Relaxed structures: amorphous SiO2/HfO2 with an oxide layer of 75% Cs and 25% Y

Each slab has the added oxide between SiO2 below and HfO2 above. Learned potentials melted, quenched and relaxed it. DFT then relaxed only its middle, for up to 12 steps.

A slab (Cs6Hf24O102Si24Y2), relaxed in r2SCAN:
158
Lattice="10.5 0 0 0 10.5 0 0 0 30" pbc="T T F"
O 3.676 7.601 5.118
O 5.307 5.463 5.333
O 3.082 10.198 5.251
O 2.122 2.226 5.414
O 2.661 4.949 5.408
O 0.123 4.007 5.609
O 5.762 9.239 5.624
Si 3.829 6.07 5.715
O 0.396 0.261 5.842
Si 4.127 9.036 5.797
O 7.866 4.524 5.867
O 7.292 7.121 5.858
O 8.358 9.813 5.921
Si 1.979 0.696 5.99
O 8.884 2.026 5.967
Si 1.704 3.715 5.971
Si 6.698 5.622 6.214
Si 9.169 3.607 6.292
Si 7.172 8.71 6.29
Si 9.377 0.523 6.42
O 3.804 6.419 7.298
O 4.008 9.13 7.413
O 2.336 0.606 7.585
O 1.901 3.538 7.574
O 6.119 5.39 7.765
O 9.402 3.874 7.877
O 7.287 8.563 7.924
O 9.405 0.626 8.047
O 8.967 6.445 8.161
Si 3.455 10.267 8.409
Si 4.685 5.792 8.489
Si 9.754 5.168 8.782
O 0.86 5.498 8.834
Si 8.414 7.812 8.835
O 4.608 0.813 8.931
Si 2.13 4.09 9.124
O 9.629 8.82 9.22
O 3.576 4.948 9.284
O 5.031 7.031 9.531
Si 9.374 10.422 9.496
O 2.964 2.663 9.557
O 2.884 9.62 9.812
Si 4.228 1.889 10.082
O 7.623 7.424 10.181
O 0.045 0.701 10.295
O 9.204 4.941 10.305
O 6.36 5.104 10.435
O 5.622 2.628 10.483
Si 6.236 6.713 10.544
O 8.103 10.433 10.546
O 1.43 4.07 10.683
Cs 2.444 6.889 11.099
O 3.715 1.087 11.43
Si 6.178 3.821 11.394
Si 3.076 10.081 11.391
Si 0.373 0.656 11.873
Si 8.914 4.75 11.863
O 7.699 3.636 12.036
O 1.542 10.043 12.032
O 5.981 7.098 12.09
Si 1.212 3.616 12.191
Si 8.004 10.261 12.195
O 3.981 9.216 12.345
O 0.925 2.049 12.433
O 5.1 4.191 12.528
O 8.422 6.109 12.624
O 9.537 0.229 12.708
O 10.292 4.353 12.659
O 8.037 8.68 12.711
O 6.791 0.497 12.88
Si 7.309 7.264 13.014
O 2.469 4.066 13.132
Si 4.016 3.789 13.703
Cs 0.215 7.877 13.791
Y 4.775 0.146 13.921
O 4.306 2.282 14.133
O 6.893 7.042 14.545
O 4.328 4.811 14.915
Cs 7.278 2.811 15.015
O 3.944 7.723 15.086
O 2.789 10.368 15.095
Hf 5.357 6.402 15.675
O 5.999 0.068 15.836
Hf 2.83 8.83 16.193
O 0.831 8.228 16.564
O 6.591 5.261 16.834
Cs 10.178 0.551 16.912
Cs 3.501 2.173 16.96
O 5.775 7.693 17.257
O 3.976 9.586 17.647
Hf 6.095 9.771 17.601
O 2.919 6.825 17.675
Y 7.733 6.766 17.853
Hf 1.04 7.047 18.137
O 8.101 8.957 18.134
O 9.805 5.754 18.192
O 5.949 0.837 18.948
O 1.633 1.102 19.064
Hf 3.885 8.037 19.145
O 1.848 8.684 19.125
O 2.123 4.186 19.176
Cs 5.689 3.959 19.459
O 5.647 8.843 19.544
O 8.965 0.52 19.616
O 8.306 6.939 20.065
Hf 8.686 9.063 20.128
Hf 9.577 5.345 20.218
O 0.729 6.561 20.187
O 3.96 6.453 20.272
Hf 2.08 2.616 20.428
O 8.5 3.558 20.41
Hf 1.793 10.225 20.504
Hf 5.287 0.012 20.628
O 3.577 1.226 20.694
Hf 2.372 5.475 20.738
O 3.616 9.232 21.014
Hf 9.176 1.746 21.057
O 0.037 9.27 21.096
O 0.494 4.116 21.211
O 0.545 1.499 21.257
O 3.518 3.888 21.285
O 7.232 9.709 21.255
O 2.011 0.145 22.819
O 5.511 0.148 22.814
O 9.002 0.147 22.816
O 2.013 5.397 22.824
O 5.516 5.399 22.825
O 9.005 5.398 22.827
O 2.016 2.868 23.012
O 5.513 2.871 23.018
O 9.011 2.871 23.015
O 2.015 8.118 23.015
O 5.517 8.117 23.018
O 9.014 8.117 23.015
Hf 0.264 3.984 23.304
Hf 3.764 3.984 23.306
Hf 7.262 3.987 23.309
Hf 0.263 9.232 23.3
Hf 3.766 9.232 23.299
Hf 7.264 9.233 23.299
Hf 2.014 1.395 24.402
Hf 5.512 1.393 24.402
Hf 9.01 1.397 24.401
Hf 2.015 6.647 24.407
Hf 5.516 6.646 24.412
Hf 9.013 6.648 24.411
O 0.256 0.1 24.772
O 3.766 0.098 24.772
O 7.259 0.1 24.773
O 0.265 2.541 24.825
O 3.761 2.54 24.831
O 7.262 2.542 24.831
O 3.764 5.35 24.781
O 0.265 5.35 24.779
O 7.261 5.351 24.789
O 0.264 7.793 24.83
O 3.765 7.792 24.829
O 7.267 7.795 24.834

A slab (Cs6Hf24O102Si24Y2), relaxed in r2SCAN:
158
Lattice="10.5 0 0 0 10.5 0 0 0 30" pbc="T T F"
O 2.317 4.683 5.141
O 4.77 3.497 5.334
O 10.159 4.002 5.303
O 4.715 6.122 5.412
O 7.372 3.883 5.693
Si 3.841 4.795 5.733
O 1.594 2.268 5.915
Si 1.159 3.825 5.929
O 6.919 7.622 5.945
O 6.469 1.469 6.167
Si 6.066 3.047 6.217
O 2.811 0.039 6.287
Si 8.874 3.632 6.255
O 8.157 9.908 6.288
Si 5.41 7.195 6.421
O 8.982 2.022 6.548
O 4.389 8.449 6.489
O 9.612 7.793 6.702
Si 7.846 0.887 6.844
Si 8.081 8.376 6.829
Si 2.26 1.358 7.063
Si 3.17 9.232 7.18
O 3.602 4.779 7.332
O 1.856 8.238 7.347
O 1.033 4.197 7.516
O 8.996 4.578 7.577
O 5.712 3.369 7.789
Si 0.318 7.854 7.822
O 3.384 2.216 7.876
O 5.585 6.609 7.936
O 1.217 0.791 8.166
Si 4.162 3.597 8.275
O 7.768 0.681 8.429
Si 10.361 4.846 8.43
O 7.567 8.204 8.388
O 0.245 6.421 8.596
O 3.718 9.927 8.557
O 10.392 9.069 8.799
Si 6.533 7.204 9.108
Si 0.564 10.41 9.365
O 4.013 3.908 9.844
O 10.222 4.176 9.867
Si 8.225 0.917 9.957
O 7.165 5.997 9.982
Si 3.325 10.481 10.061
O 9.805 0.527 10.164
O 5.789 8.157 10.165
O 3.271 1.537 10.296
O 1.792 9.947 10.336
O 8.266 2.441 10.514
O 7.131 0.01 10.768
Si 9.366 3.524 11.086
Si 5.933 9.457 11.127
O 4.401 9.947 11.136
Si 3.83 2.818 11.159
Si 7.621 6.002 11.547
O 8.467 4.676 11.809
Cs 3.439 6.231 11.766
O 8.357 7.436 11.927
O 5.117 2.653 12.012
O 2.51 3.338 11.963
O 10.383 2.904 12.147
O 6.238 8.978 12.634
O 6.46 6.291 12.699
Cs 0.48 8.404 12.669
Si 1.216 3.59 12.944
O 1.056 5.146 13.138
Si 7.218 7.772 13.135
Cs 7.483 1.472 13.535
O 1.394 2.65 14.281
O 7.684 7.998 14.591
O 1.873 9.81 14.574
O 9.628 10.258 14.93
Cs 9.527 5.76 15.407
O 9.516 2.691 15.469
Si 0.614 9.961 15.511
Cs 3.946 0.862 15.666
Si 0.621 2.541 15.738
Cs 5.17 5.971 15.664
O 0.926 1 16.418
O 0.318 8.562 16.369
O 1.103 3.779 16.647
Y 8.425 9.207 16.57
O 7.215 0.779 16.711
O 7.011 3.997 16.925
Hf 8.218 2.442 16.977
O 7.278 7.408 17.248
O 9.888 2.434 18.29
O 10.078 5.84 18.382
O 2.299 5.881 18.447
O 4.96 9.489 18.427
O 9.967 9.781 18.381
O 4.924 2.388 18.456
O 5.242 5.932 18.548
Y 0.903 7.79 18.473
O 2.181 9.668 18.484
O 2.078 2.445 18.661
Hf 1 4.289 18.676
O 7.45 9.55 18.71
Hf 0.91 0.745 18.798
Hf 6.081 4.08 18.836
Hf 6.198 7.834 18.839
O 7.403 2.379 18.884
Hf 6.129 0.663 18.954
Hf 3.582 5.985 20.043
Hf 3.497 9.436 20.035
Hf 3.516 2.444 20.077
Hf 9.022 6.007 20.131
Hf 8.893 9.548 20.11
Hf 8.943 2.504 20.178
O 9.968 7.796 20.191
O 4.67 4.164 20.305
O 10.071 4.186 20.303
O 7.485 4.462 20.313
O 4.668 7.731 20.279
O 4.682 0.687 20.35
O 10.037 0.812 20.375
O 7.459 7.539 20.428
O 2.158 0.702 20.532
O 2.186 4.256 20.491
O 2.198 7.729 20.463
O 7.438 0.67 20.603
O 3.331 2.474 22.192
O 8.582 2.472 22.195
O 3.326 5.982 22.19
O 8.578 5.971 22.194
O 3.333 9.473 22.187
O 8.584 9.466 22.195
O 0.805 2.475 22.383
O 6.058 2.473 22.389
O 0.802 5.975 22.383
O 6.053 5.973 22.386
O 0.807 9.474 22.382
O 6.058 9.473 22.388
Hf 1.923 0.724 22.673
Hf 7.173 0.722 22.681
Hf 1.919 4.226 22.674
Hf 7.17 4.225 22.68
Hf 1.922 7.724 22.672
Hf 7.171 7.723 22.679
Hf 4.586 2.472 23.776
Hf 9.838 2.472 23.776
Hf 4.583 5.974 23.774
Hf 9.836 5.973 23.776
Hf 4.586 9.471 23.773
Hf 9.841 9.47 23.775
O 3.294 0.725 24.144
O 3.291 4.228 24.145
O 8.544 4.225 24.149
O 3.293 7.729 24.145
O 0.487 0.722 24.196
O 5.734 0.722 24.202
O 8.547 0.725 24.151
O 0.484 4.223 24.199
O 5.731 4.223 24.202
O 0.486 7.723 24.198
O 5.734 7.721 24.201
O 8.544 7.722 24.152

A slab (Cs6Hf24O102Si24Y2), relaxed in r2SCAN:
158
Lattice="10.5 0 0 0 10.5 0 0 0 30" pbc="T T F"
O 1.498 8.148 5.121
O 9.318 9.075 5.223
O 4.139 8.991 5.25
O 3.448 6.298 5.541
O 6.758 9.815 5.49
Si 2.994 7.885 5.724
Si 0.307 8.926 5.912
O 0.81 10.486 6.015
Si 8.231 9.89 6.149
Si 5.265 9.789 6.176
O 5.073 0.924 6.351
O 8.931 0.849 6.54
O 4.364 3.748 6.581
O 0.397 2.699 6.793
Si 3.603 5.219 6.801
Si 0.012 1.104 6.903
Si 4.455 2.186 7.188
O 2.082 4.79 7.232
O 2.825 8.132 7.331
O 10.45 8.149 7.33
O 2.952 1.601 7.386
O 5.263 8.869 7.554
O 8.076 9.159 7.582
Si 1.056 3.74 7.902
O 4.382 6.175 7.909
O 8.307 6.559 8.001
Si 4.171 7.804 8.19
Si 9.045 8.014 8.16
O 0.596 0.721 8.401
O 5.297 2.321 8.587
Si 2.056 1.378 8.719
O 6.665 4.502 8.702
O 10.365 4.466 8.708
O 1.794 2.929 9.114
Si 7.556 5.783 9.197
Si 5.739 3.518 9.601
Cs 8.328 1.014 9.709
O 4.045 8.236 9.709
O 9.268 8.246 9.743
O 2.627 0.503 9.919
O 6.498 6.735 9.977
Si 10.122 4.665 10.301
O 8.682 5.408 10.3
O 4.411 3.974 10.415
O 6.735 3.125 10.829
O 0.917 5.415 10.877
O 9.874 3.318 11.181
Si 3.86 8.139 11.305
Si 9.163 8.543 11.409
O 2.865 6.921 11.537
Si 2.699 0.512 11.565
Si 6.565 6.929 11.599
O 9.118 10.061 11.704
O 3.669 1.789 11.832
Si 3.972 3.358 11.906
O 3.429 9.58 11.9
O 7.775 7.855 11.993
Si 1.986 5.699 12.065
O 10.252 7.571 12.144
O 5.227 7.714 12.056
Si 6.684 3.849 12.319
O 6.668 5.465 12.288
O 1.349 0.66 12.376
O 2.79 4.327 12.374
Si 9.55 3.495 12.791
O 5.242 3.453 12.924
O 7.946 3.2 13.075
O 9.636 5.093 13.082
Si 10.283 6.588 13.448
O 1.38 6.156 13.488
O 10.439 2.497 13.637
Si 0.814 1.057 13.944
Cs 7.434 0.31 14.291
O 10.295 10.473 14.509
O 2.097 1.359 14.828
O 9.76 7.175 14.804
Cs 3.5 9.07 15.331
Cs 9.739 4.32 16.068
Cs 3.319 5.248 16.093
Y 10.086 8.965 16.177
Cs 6.767 6.891 16.315
O 4.502 2.828 16.521
O 8.134 9.373 16.839
Y 2.71 1.636 17.034
O 1.4 9.661 16.977
O 4.721 0.271 17.315
O 7.576 3.156 17.328
O 1.377 3.353 17.294
Hf 5.919 2.095 17.622
O 9.998 8.051 18.42
O 2.657 5.707 18.744
O 6.651 5.71 18.749
O 6.78 0.491 18.817
O 3.085 8.336 18.756
O 6.283 8.403 18.758
O 9.925 0.121 18.859
O 2.676 0.337 18.93
O 9.819 5.016 18.907
Hf 8.19 9.322 18.878
Hf 1.204 9.3 19.002
Hf 1.506 4.155 19.122
Hf 4.641 9.579 19.09
Hf 7.87 4.223 19.168
O 3.173 2.942 19.252
O 5.987 2.978 19.419
O 8.395 2.594 20.335
Hf 9.946 6.628 20.287
O 8.254 7.839 20.338
O 0.908 2.583 20.362
Hf 3.033 6.81 20.374
Hf 6.32 6.848 20.39
O 1.13 7.83 20.439
Hf 9.923 1.265 20.491
Hf 2.721 1.523 20.487
Hf 6.66 1.472 20.542
O 4.699 0.483 20.718
O 4.679 8.13 20.67
O 1.142 0.056 20.911
O 8.179 0.055 20.918
O 1.164 5.344 20.9
O 8.094 5.353 20.916
O 4.675 5.58 20.91
O 2.903 1.301 22.556
O 6.423 1.303 22.561
O 9.918 1.308 22.562
O 2.92 6.553 22.56
O 6.401 6.556 22.561
O 9.92 6.557 22.557
O 2.913 4.024 22.743
O 6.408 4.03 22.749
O 9.918 9.28 22.749
O 9.914 4.035 22.759
O 2.917 9.277 22.751
O 6.42 9.28 22.759
Hf 1.166 5.148 23.04
Hf 4.658 5.15 23.044
Hf 8.161 5.145 23.042
Hf 1.167 10.398 23.042
Hf 4.666 10.392 23.041
Hf 8.17 10.399 23.048
Hf 2.91 2.561 24.137
Hf 6.411 2.564 24.14
Hf 9.915 2.562 24.145
Hf 2.916 7.81 24.144
Hf 6.415 7.809 24.146
Hf 9.918 7.814 24.14
O 1.162 1.27 24.517
O 4.661 1.27 24.504
O 8.168 1.271 24.519
O 1.168 6.52 24.511
O 4.661 6.518 24.522
O 8.163 6.52 24.508
O 1.168 3.712 24.568
O 4.658 3.71 24.568
O 8.157 3.711 24.567
O 1.165 8.962 24.57
O 4.665 8.96 24.571
O 8.171 8.96 24.571

A slab (Cs6Hf24O102Si24Y2), relaxed in r2SCAN:
158
Lattice="10.5 0 0 0 10.5 0 0 0 30" pbc="T T F"
O 9.98 6.447 5.266
O 8.835 9.25 5.287
O 1.002 4.284 5.612
O 8.344 1.584 5.693
Si 9.176 7.733 5.904
O 3.7 4.014 6.029
O 8.813 4.104 6.007
O 4.013 0.08 6.067
O 2.123 1.965 6.133
Si 10.143 5.045 6.106
O 7.734 7.048 6.096
O 5.351 8.254 6.06
Si 8.335 0.041 6.215
O 6.27 3.27 6.278
Si 2.203 3.553 6.438
Si 7.845 2.907 6.529
O 1.362 9.98 6.491
O 5.545 5.747 6.648
O 6.756 10.362 6.555
Si 2.582 0.539 6.72
Si 5.262 9.753 6.684
Si 5.084 4.227 6.846
Si 6.294 7.138 6.777
O 10.095 8.07 7.201
O 9.394 0.018 7.471
Si 0.196 9.522 7.557
O 10.331 5.324 7.709
O 1.98 3.914 8.026
O 7.871 2.614 8.144
O 2.798 0.661 8.319
O 6.611 7.559 8.325
O 4.989 9.603 8.271
O 4.756 4.007 8.415
Si 0.583 4.335 8.755
O 10.26 2.956 8.928
O 0.914 9.46 9.005
Si 6.001 8.787 9.248
Si 8.726 2.884 9.461
O 7.08 9.967 9.587
Si 2.126 10.418 9.616
O 5.557 1.856 9.705
Si 4.942 3.366 9.887
O 8.451 4.288 10.175
O 1.145 4.909 10.18
Si 6.714 0.876 10.347
O 8.192 1.673 10.404
O 3.204 9.661 10.515
O 3.441 3.377 10.586
O 5.334 8.287 10.626
O 1.38 0.879 10.659
O 5.906 4.251 10.822
Si 2.123 4.088 11.22
Cs 9.741 7.859 11.22
Si 7.417 4.718 11.426
Si 4.05 8.739 11.559
O 7.575 6.242 11.723
O 3.096 7.424 11.758
O 6.4 0.618 11.87
O 1.158 3.01 11.957
Si 0.914 1.401 12.113
O 9.956 0.97 12.519
O 2.566 5.035 12.454
O 7.718 3.709 12.667
Y 7.973 1.615 12.918
O 4.399 9.292 13.014
Si 2.741 6.546 13.062
O 1.818 0.967 13.412
Cs 4.836 3.288 13.706
O 1.284 6.937 13.687
Cs 7.036 7.72 13.954
O 3.794 6.575 14.252
Cs 0.415 4.205 14.584
O 6.993 1.036 14.678
O 1.676 9.228 14.847
Si 1.562 0.347 14.899
Si 0.818 7.781 15.055
O 9.771 7.865 15.107
Y 4.226 9.453 15.187
O 0.165 0.759 15.637
O 2.903 0.803 15.697
O 5.72 5.496 15.906
O 3.074 4.125 15.975
Hf 3.97 5.923 16.219
O 1.569 7.091 16.329
Hf 6.721 1.134 16.569
O 5.168 2.268 16.604
O 5.978 9.773 16.578
Cs 8.374 5.413 16.748
O 4.195 7.952 16.721
O 8.702 2.116 16.879
Si 10.278 1.602 17
Hf 3.274 2.487 17.054
O 1.016 2.649 17.142
Hf 5.736 8.339 18.136
O 3.28 5.994 18.43
Hf 1.727 7.195 18.381
O 2.805 1.025 18.537
O 10.207 1.031 18.521
O 10.486 6.272 18.638
O 6.429 6.549 18.596
O 6.78 1.151 18.662
O 3.074 3.453 18.883
O 7.298 9.124 19.045
Hf 8.386 2.233 19.194
O 2.104 8.91 19.165
O 9.962 3.53 19.317
Hf 1.3 2.392 19.404
O 7.238 3.823 19.397
O 4.812 9.202 19.623
Cs 9.873 9.104 20.003
Hf 3.141 10.375 20.093
Hf 6.745 5.497 20.181
Hf 3.124 4.974 20.251
Hf 10.355 5.237 20.313
Hf 6.51 10.455 20.286
O 1.631 6.388 20.587
O 1.437 3.922 20.731
O 4.832 0.945 20.776
O 1.52 0.976 20.768
O 8.258 1.04 20.753
O 4.878 5.749 20.817
O 8.551 6.106 20.773
O 3.183 2.653 22.406
O 6.688 2.658 22.408
O 10.185 2.655 22.402
O 3.198 7.907 22.413
O 6.694 7.909 22.418
O 10.189 7.904 22.415
O 3.189 0.131 22.603
O 6.69 0.134 22.609
O 10.19 0.13 22.597
O 3.189 5.384 22.6
O 6.689 5.385 22.608
O 10.19 5.383 22.601
Hf 1.438 1.249 22.887
Hf 4.939 1.249 22.894
Hf 8.441 1.249 22.89
Hf 1.44 6.5 22.895
Hf 4.941 6.501 22.9
Hf 8.441 6.503 22.9
Hf 3.186 3.914 23.987
Hf 6.688 3.914 23.992
Hf 10.187 3.913 23.985
Hf 3.191 9.165 23.994
Hf 6.691 9.167 23.999
Hf 10.192 9.167 23.993
O 1.436 2.624 24.356
O 4.937 2.624 24.361
O 8.438 2.625 24.359
O 1.438 5.063 24.416
O 4.935 5.063 24.423
O 8.44 5.064 24.42
O 1.443 7.875 24.364
O 4.941 7.877 24.369
O 8.441 7.876 24.372
O 1.438 10.317 24.418
O 4.938 10.317 24.423
O 8.444 10.318 24.42

A slab (Cs6Hf24O102Si24Y2), relaxed in r2SCAN:
158
Lattice="10.5 0 0 0 10.5 0 0 0 30" pbc="T T F"
O 6.786 10.088 5.186
O 1.712 0.873 5.315
O 9.535 0.22 5.391
O 4.285 0.281 5.379
O 4.627 8.132 5.446
O 7.779 2.079 5.745
O 3.583 2.873 5.738
O 4.343 5.45 5.693
O 2.183 6.984 5.761
Si 5.308 9.598 5.797
Si 8.001 0.454 5.924
Si 3.167 1.306 5.947
Si 0.483 0.132 6.126
O 9.868 6.897 6.07
Si 3.774 6.914 6.157
O 8.024 4.979 6.337
O 0.832 9.074 6.399
Si 4.42 4.039 6.521
Si 0.841 7.464 6.549
Si 7.532 3.424 6.669
O 5.934 3.531 6.728
Si 8.569 6.41 6.96
O 7.524 7.674 7.202
O 5.565 9.463 7.394
O 7.997 10.326 7.453
O 0.487 0.898 7.573
O 3.092 1.121 7.552
O 3.866 6.94 7.802
O 8.294 2.97 8.021
O 3.903 4.361 8.035
Si 7.041 9.083 7.955
O 1.005 6.893 8.073
Si 1.804 0.98 8.518
O 9.058 6.115 8.47
Si 3.947 5.738 8.908
O 9.849 8.585 8.998
Si 10.268 7.003 9.113
O 9.297 0.863 9.468
O 1.798 2.267 9.454
Si 8.43 2.269 9.495
O 7.012 9.116 9.526
O 1.233 10.264 9.633
O 5.268 6.118 9.806
Si 10.053 9.996 9.823
O 2.688 5.83 9.861
O 6.988 1.845 10.145
O 9.197 3.243 10.531
O 0.299 6.527 10.577
Cs 3.935 9.172 10.838
Si 1.614 5.633 11.026
Si 1.646 2.516 11.058
Si 7.53 9.078 11.063
O 1.319 4.086 11.182
O 9.161 9.437 11.165
Si 6.065 6.172 11.301
O 6.994 7.626 11.514
O 6.93 4.947 11.644
Si 6.843 1.444 11.736
O 3.062 2.075 11.66
O 0.387 1.766 11.771
O 6.723 10.279 11.815
Si 9.537 2.74 12.078
O 5.537 2.06 12.411
O 2.251 6.203 12.391
O 4.831 6.547 12.363
O 8.247 1.789 12.473
Si 4.029 2.492 12.945
O 3.925 4.15 13.024
O 9.896 3.737 13.235
Si 3.662 5.752 13.201
Cs 0.351 8.219 13.533
O 3.594 1.759 14.253
Cs 7.519 5.422 14.411
O 3.499 6.245 14.695
O 0.238 6.056 15.152
Y 0.205 4.01 15.33
O 9.063 2.904 16.099
Cs 4.129 10.048 16.218
Cs 4.358 3.481 16.431
Y 1.996 6.487 16.388
Cs 9.405 10.301 16.386
O 1.598 4.425 16.964
O 1.567 8.459 16.969
O 6.95 1.557 17.058
Si 7.84 2.927 17.136
O 7.061 4.356 17.103
O 2.883 6.42 18.634
O 8.277 2.848 18.738
O 0.406 6.454 18.769
O 5.592 6.564 18.769
O 5.576 9.882 18.787
O 0.309 10.146 18.839
O 0.389 2.865 18.889
O 2.916 2.86 18.927
O 8.085 6.574 18.919
O 8.068 9.888 18.878
O 2.831 10.109 18.88
O 5.738 2.995 19.026
Hf 1.478 8.344 18.991
Hf 1.52 4.643 19.071
Hf 6.726 1.125 19.157
Hf 6.748 4.873 19.15
Hf 6.765 8.212 19.346
Hf 1.54 1.244 19.394
Hf 4.094 6.488 20.3
Hf 9.508 6.476 20.338
Hf 4.249 2.996 20.424
Hf 9.471 2.963 20.413
Hf 4.162 9.942 20.392
Hf 9.423 9.996 20.403
O 0.023 8.261 20.497
O 5.275 1.153 20.604
O 0.056 4.706 20.564
O 5.275 4.83 20.596
O 2.754 8.204 20.72
O 5.296 8.202 20.707
O 0.069 1.226 20.805
O 8.013 1.239 20.786
O 8.027 4.661 20.762
O 2.764 4.758 20.77
O 2.801 1.208 20.933
O 8.032 8.251 20.9
O 3.917 2.976 22.514
O 9.168 2.972 22.51
O 3.918 6.475 22.512
O 9.167 6.471 22.511
O 3.917 9.973 22.513
O 9.166 9.97 22.511
O 1.389 2.972 22.709
O 6.64 2.971 22.708
O 1.389 6.474 22.708
O 6.638 6.471 22.706
O 1.389 9.974 22.708
O 6.638 9.972 22.706
Hf 2.501 1.223 22.997
Hf 7.752 1.222 22.993
Hf 2.502 4.725 22.997
Hf 7.753 4.722 22.993
Hf 2.503 8.224 22.996
Hf 7.752 8.222 22.993
Hf 5.166 2.972 24.098
Hf 10.415 2.971 24.097
Hf 5.165 6.471 24.097
Hf 10.414 6.471 24.096
Hf 5.166 9.971 24.098
Hf 10.416 9.971 24.097
O 1.06 1.221 24.521
O 3.868 1.225 24.471
O 6.31 1.221 24.519
O 9.117 1.224 24.468
O 1.059 4.722 24.519
O 3.868 4.728 24.473
O 6.31 4.721 24.519
O 9.118 4.723 24.469
O 1.06 8.222 24.52
O 3.869 8.225 24.472
O 6.311 8.221 24.517
O 9.118 8.222 24.468

A slab (Cs6Hf24O102Si24Y2), relaxed in r2SCAN:
158
Lattice="10.5 0 0 0 10.5 0 0 0 31" pbc="T T F"
O 7.376 3.233 5.333
O 6.539 0.26 5.741
Si 7.037 1.801 6.118
O 9.09 5.178 6.233
O 6.461 5.6 6.287
Si 7.638 4.477 6.374
O 8.537 1.467 6.646
O 4.227 7.091 6.747
O 10.352 9.984 6.703
O 6.605 8.215 6.806
O 0.634 2.072 6.926
O 5.668 2.308 6.858
O 10.481 7.232 6.961
Si 6.073 9.755 6.958
Si 5.798 6.813 7.116
O 4.453 9.65 7.095
Si 9.944 0.983 7.233
O 2.06 8.692 7.228
O 3.15 3.108 7.323
O 0.946 4.693 7.335
Si 10.15 5.696 7.359
Si 0.469 8.68 7.478
Si 3.575 8.362 7.565
Si 1.544 3.213 7.664
O 7.687 3.846 7.872
Si 4.573 2.698 7.984
O 6.627 10.364 8.374
O 5.784 6.479 8.724
O 9.738 0.863 8.833
O 4.537 1.378 8.94
O 5.279 3.87 8.899
O 9.519 5.755 8.852
O 0.088 8.867 9.06
O 3.736 7.984 9.154
O 1.504 2.949 9.252
Si 6.876 3.673 9.257
Si 5.978 0.838 9.505
O 7.009 2.122 9.695
Si 4.984 7.252 9.879
Si 9.901 10.113 9.852
Si 8.687 5.802 10.249
O 7.455 4.741 10.27
O 5.944 8.461 10.32
O 8.392 9.805 10.345
O 8.199 7.297 10.476
Si 1.965 3.274 10.786
O 3.457 3.879 10.895
Si 7.441 8.624 10.888
O 4.75 6.196 11.043
O 5.85 0.37 11.07
O 0.304 10.41 11.136
O 0.988 4.323 11.504
O 1.917 1.901 11.618
O 9.309 5.453 11.67
O 2.809 8.133 11.696
Si 4.303 4.861 11.9
Si 0.973 0.788 12.336
O 7.161 8.988 12.453
Cs 8.092 2.842 12.636
Si 0.109 5.18 12.586
Si 6.084 10.286 12.607
O 0.775 6.696 12.705
Si 2.338 6.955 12.736
O 5.406 4.245 12.812
O 3.141 5.589 12.866
Si 3.155 9.179 12.916
O 4.678 9.561 13.047
O 2.124 10.361 13.088
O 10.463 1.278 13.422
O 6.603 0.722 13.739
O 10.325 4.571 13.991
O 2.769 7.956 14.035
Cs 6.052 6.565 14.59
Cs 2.023 3.05 14.834
Cs 9.164 9.675 14.753
Cs 5.746 2.418 15.935
O 3.637 5.396 15.993
Y 2.762 7.438 16.259
O 4.27 8.77 16.708
O 0.896 8.471 16.811
Si 3.87 5.093 17.581
O 3.456 3.572 18.002
O 5.397 5.57 17.955
Cs 9.786 6.049 18.087
O 2.848 0.07 18.208
O 2.799 6.22 18.225
Hf 4.902 9.533 18.415
Hf 1.189 9.584 18.359
O 5.811 0.903 18.539
O 6.503 8.328 18.509
O 10.49 0.542 18.884
Y 2.916 1.946 19.357
Hf 6 6.736 19.566
O 4.188 8.019 19.812
O 1.35 8.381 19.895
O 7.654 5.704 20.02
O 1.064 5.328 20.18
Hf 2.683 6.498 20.316
O 4.439 10.444 20.326
O 4.441 5.493 20.381
O 7.977 0.361 20.499
Hf 6.034 1.248 20.539
Hf 9.849 1.317 20.602
O 1.226 2.319 20.76
O 4.261 2.441 20.877
O 9.338 3.188 20.915
O 6.589 3.072 21.257
O 6.32 8.079 21.368
Hf 7.945 4.566 21.606
O 9.584 8.22 21.616
Hf 0.787 4.115 21.669
Hf 4.33 9.086 21.749
Hf 4.67 4.127 21.81
Hf 7.895 9.21 21.779
Hf 0.997 8.909 21.901
O 2.681 7.689 22.004
O 10.04 0.16 22.196
O 2.696 4.901 22.175
O 2.601 10.248 22.23
O 6.106 0.025 22.278
O 9.735 5.268 22.33
O 6.203 5.35 22.36
O 0.96 4.035 23.913
O 4.454 4.035 23.912
O 7.957 4.04 23.907
O 0.954 9.286 23.91
O 4.462 9.287 23.908
O 7.953 9.288 23.91
O 0.956 1.311 24.11
O 4.459 1.311 24.103
O 7.957 1.316 24.094
O 0.959 6.561 24.105
O 4.457 6.563 24.101
O 7.956 6.563 24.102
Hf 2.706 0.198 24.393
Hf 6.209 0.196 24.392
Hf 9.704 0.198 24.393
Hf 2.707 5.446 24.397
Hf 6.205 5.447 24.392
Hf 9.706 5.449 24.393
Hf 0.956 2.784 25.497
Hf 4.458 2.78 25.494
Hf 7.956 2.782 25.489
Hf 0.957 8.032 25.493
Hf 4.458 8.032 25.492
Hf 7.956 8.033 25.494
O 2.708 1.633 25.92
O 6.211 1.631 25.917
O 9.702 1.634 25.92
O 2.706 4.074 25.871
O 6.205 4.073 25.863
O 9.705 4.076 25.864
O 2.708 6.884 25.921
O 6.205 6.882 25.919
O 9.706 6.884 25.919
O 2.707 9.325 25.861
O 6.206 9.324 25.868
O 9.701 9.325 25.865
